Relaxed structures from a DFT study of a free-standing (010) film of 5 cation layers cut from antipolar orthorhombic (Pbca) Hf0.5Zr0.5O2; indexed on a 10.0 × 5.2 × 5.1 Å cell, Hf and Zr in alternate planes, bare

They can include metastable forms, forms that only their symmetry keeps from distorting, and reference structures, such as a clean host or a free molecule. Many lattices were held, and may come from another functional. Learned potentials proposed many of the starting structures, and made any amorphous part.

A film (10 Hf, 40 O and 10 Zr atoms), relaxed in r2SCAN+rVV10:
60
Lattice="5.0634 0 0 0 10.0227 0 0 0 26.6" pbc="T T F"
O 2.439 4.916 7.004
O 0.093 9.928 7.004
O 2.41 2.151 7.073
O 0.123 7.162 7.073
Hf 1.213 1.043 8.122
Hf 1.32 6.054 8.123
Zr 3.268 3.537 8.152
Zr 4.328 8.548 8.153
O 4.715 2.174 8.764
O 2.881 7.186 8.765
O 4.979 4.835 9.183
O 2.619 9.846 9.182
O 2.421 4.86 9.593
O 0.113 9.871 9.593
O 2.163 2.371 9.759
O 0.37 7.382 9.759
Zr 3.814 1.16 10.432
Zr 3.783 6.171 10.432
Hf 1.194 3.868 10.885
Hf 1.34 8.879 10.885
O 4.454 2.913 11.35
O 3.143 7.924 11.35
O 0.026 0.235 11.997
O 2.537 0.278 11.987
O 2.508 5.247 11.997
O 5.061 5.29 11.988
O 1.893 2.879 12.572
O 0.642 7.89 12.572
Zr 3.805 3.875 13.103
Zr 3.793 8.886 13.103
Hf 1.237 1.169 13.469
Hf 1.297 6.181 13.47
O 4.437 2.121 13.962
O 3.162 7.132 13.962
O 0.084 4.766 14.497
O 2.451 9.777 14.497
O 2.592 4.816 14.709
O 5.006 9.827 14.708
O 1.947 2.156 15.215
O 0.589 7.168 15.216
Zr 3.766 1.187 15.747
Zr 3.833 6.198 15.747
Hf 1.382 3.887 16.119
Hf 1.155 8.898 16.119
O 4.676 2.829 16.645
O 2.924 7.839 16.646
O 2.425 0.225 17.085
O 0.113 5.237 17.085
O 4.959 0.206 17.281
O 2.643 5.216 17.282
O 2.155 2.923 17.947
O 0.383 7.935 17.948
Zr 4.126 3.833 18.427
Zr 3.476 8.844 18.427
Hf 1.242 1.251 18.536
Hf 1.297 6.263 18.536
O 4.745 2.205 19.327
O 2.857 7.216 19.327
O 2.363 0.056 19.596
O 0.178 5.066 19.596

A film (10 Hf, 40 O and 10 Zr atoms), relaxed in r2SCAN+rVV10:
60
Lattice="5.0634 0 0 0 10.0227 0 0 0 26.6" pbc="T T F"
O 2.641 0.012 6.99
O 4.95 5.024 6.99
O 2.206 2.848 7.276
O 0.321 7.859 7.276
Zr 3.797 3.806 7.992
Zr 3.793 8.817 7.992
Hf 1.558 1.236 8.205
Hf 0.969 6.248 8.205
O 4.691 2.095 8.568
O 2.899 7.106 8.567
O 2.429 4.844 9.342
O 0.098 9.856 9.342
O 4.988 4.824 9.496
O 2.602 9.835 9.496
O 2.11 2.23 9.949
O 0.417 7.241 9.949
Zr 3.898 1.153 10.48
Zr 3.693 6.164 10.48
Hf 1.245 3.882 10.849
Hf 1.282 8.893 10.849
O 4.495 2.909 11.33
O 3.094 7.919 11.33
O 0.059 0.227 11.925
O 2.467 5.239 11.925
O 2.581 0.27 12.069
O 5.009 5.281 12.069
O 1.902 2.901 12.621
O 0.624 7.913 12.621
Zr 3.809 3.847 13.118
Zr 3.782 8.858 13.118
Hf 1.275 1.165 13.482
Hf 1.252 6.176 13.482
O 3.137 7.114 13.95
O 4.453 2.102 13.95
O 0.067 4.745 14.543
O 2.46 9.757 14.543
O 2.575 4.809 14.692
O 5.015 9.821 14.691
O 1.96 2.141 15.228
O 0.567 7.153 15.228
Zr 3.775 1.163 15.754
Zr 3.816 6.175 15.754
Hf 1.368 3.876 16.118
Hf 1.16 8.887 16.118
O 4.671 2.81 16.649
O 2.919 7.821 16.65
O 2.433 0.209 17.102
O 0.095 5.221 17.102
O 4.967 0.187 17.275
O 2.625 5.197 17.275
O 2.146 2.909 17.966
O 0.382 7.921 17.966
Zr 4.117 3.807 18.437
Zr 3.475 8.818 18.438
Hf 1.246 1.228 18.548
Hf 1.282 6.24 18.547
O 4.737 2.175 19.328
O 2.854 7.187 19.328
O 2.362 0.029 19.61
O 0.168 5.04 19.609

A film (10 Hf, 40 O and 10 Zr atoms), relaxed in r2SCAN+rVV10:
60
Lattice="5.0634 0 0 0 10.0227 0 0 0 26.6" pbc="T T F"
O 2.645 0 7.015
O 4.943 5.011 7.016
O 2.206 2.831 7.287
O 0.318 7.842 7.287
Zr 3.786 3.795 8.014
Zr 3.802 8.807 8.014
Hf 1.559 1.223 8.226
Hf 0.965 6.234 8.226
O 4.693 2.094 8.6
O 2.895 7.105 8.599
O 2.415 4.836 9.344
O 0.109 9.847 9.344
O 4.975 4.823 9.524
O 2.612 9.834 9.524
O 2.107 2.224 9.965
O 0.418 7.235 9.965
Zr 3.907 1.155 10.489
Zr 3.681 6.166 10.489
Hf 1.229 3.87 10.866
Hf 1.295 8.881 10.866
O 4.475 2.908 11.349
O 3.113 7.92 11.349
O 0.073 0.235 11.915
O 2.452 5.247 11.915
O 2.594 0.258 12.131
O 4.994 5.269 12.131
O 1.88 2.895 12.62
O 0.644 7.906 12.62
Zr 3.762 3.854 13.142
Zr 3.826 8.866 13.142
Hf 1.264 1.148 13.506
Hf 1.261 6.16 13.506
O 4.436 2.131 14.003
O 3.151 7.142 14.003
O 0.022 4.748 14.648
O 2.538 4.807 14.62
O 2.502 9.76 14.648
O 5.049 9.819 14.62
O 1.915 2.153 15.216
O 0.609 7.165 15.216
Zr 3.707 1.191 15.723
Zr 3.88 6.202 15.723
Hf 1.303 3.887 16.182
Hf 1.22 8.899 16.183
O 4.761 2.66 16.837
O 2.827 7.671 16.837
O 4.903 0.163 17.018
O 2.685 5.174 17.018
O 2.369 0.188 17.452
O 0.154 5.2 17.451
O 2.218 2.83 17.802
O 0.307 7.841 17.803
Hf 0.754 1.486 18.371
Hf 1.771 6.497 18.372
Zr 3.757 3.991 18.55
Zr 3.831 9.002 18.551
O 4.987 2.858 19.519
O 2.602 7.868 19.519
O 5.013 0.125 19.585
O 2.576 5.136 19.585
